Relaxed structures: P6/mmm ZrB2(10-11) on P6/mmm ScB2(10-11)

1 cell of ZrB2(10-11) on 1 of ScB2(10-11), with [1-210] along [1-210]; the film is strained by −0.6% and −0.7% in the plane and +0.2% along its normal. The learned potential PET-MAD placed the film on the substrate, for up to three pairs of terminations. DFT then relaxed up to 6 Å on each side of the interface, with the rest of the substrate held and the rest of the film rigid, and the same atoms of each slab alone.

The interface (24 B, 6 Sc and 6 Zr atoms), relaxed in r2SCAN+rVV10:
36
Lattice="3.1433 0 0 -1.5716 4.4573 0 0 0 38.4" pbc="T T F"
B 0.003 2.534 7.167
Sc 1.572 0.629 7.259
B 1.575 3.102 7.624
B 1.573 4.272 9.095
Sc 0 2.298 9.516
B 1.571 0.341 9.803
B 1.573 1.428 11.261
Sc 1.571 3.941 11.612
B 0 1.976 11.969
B 0 3.084 13.406
Sc 1.573 1.137 13.773
B 1.572 3.633 14.125
B -0.001 0.288 15.554
Sc -0.002 2.789 15.922
B 1.57 0.839 16.272
B 1.57 1.934 17.706
Sc 1.57 4.445 18.076
B -0.003 2.493 18.417
B -0.002 3.604 19.848
Zr 1.569 1.643 20.232
B 1.571 4.156 20.572
B -0.001 0.809 22.035
Zr -0.001 3.318 22.39
B 1.571 1.364 22.758
B 1.572 2.48 24.211
Zr 0 0.529 24.566
B 0.001 3.038 24.932
B 0.001 4.152 26.383
Zr 1.572 2.189 26.738
B 0 0.243 27.093
B -0.001 1.353 28.567
Zr -0.002 3.862 28.876
B 1.571 1.913 29.268
B 1.572 3.059 30.822
Zr -0.001 1.098 31.054
B 0.002 3.667 31.299

The slab of P6/mmm ScB2(10-11) alone (12 B and 6 Sc atoms), relaxed in r2SCAN+rVV10:
18
Lattice="3.1433 0 0 -1.5716 4.4573 0 0 0 25.6" pbc="T T F"
B 0.003 2.534 7.277
Sc 1.572 0.629 7.37
B 1.575 3.102 7.735
B 1.573 4.272 9.205
Sc 0 2.298 9.627
B 1.571 0.341 9.913
B 1.573 1.428 11.372
Sc 1.571 3.941 11.723
B 0 1.976 12.079
B 0 3.084 13.516
Sc 1.571 1.129 13.899
B 1.571 3.626 14.235
B -0.002 0.276 15.686
Sc 0 2.787 15.991
B 1.572 0.797 16.399
B 1.573 1.98 17.841
Sc 1.571 4.452 18.247
B -0.002 2.545 18.319

The strained slab of P6/mmm ZrB2(10-11) alone (12 B and 6 Zr atoms), relaxed in r2SCAN+rVV10:
18
Lattice="3.1433 0 0 -1.5716 4.4573 0 0 0 25.6" pbc="T T F"
B -0.007 3.41 7.151
Zr 1.566 1.552 7.358
B 1.57 4.03 7.662
B -0.005 0.74 9.156
Zr -0.005 3.248 9.571
B 1.568 1.305 9.873
B 1.567 2.416 11.361
Zr -0.004 0.477 11.711
B -0.004 2.978 12.077
B -0.004 4.091 13.528
Zr 1.567 2.128 13.883
B -0.004 0.183 14.238
B -0.006 1.293 15.711
Zr -0.006 3.802 16.021
B 1.566 1.853 16.413
B 1.567 2.999 17.967
Zr -0.005 1.038 18.199
B -0.003 3.606 18.444
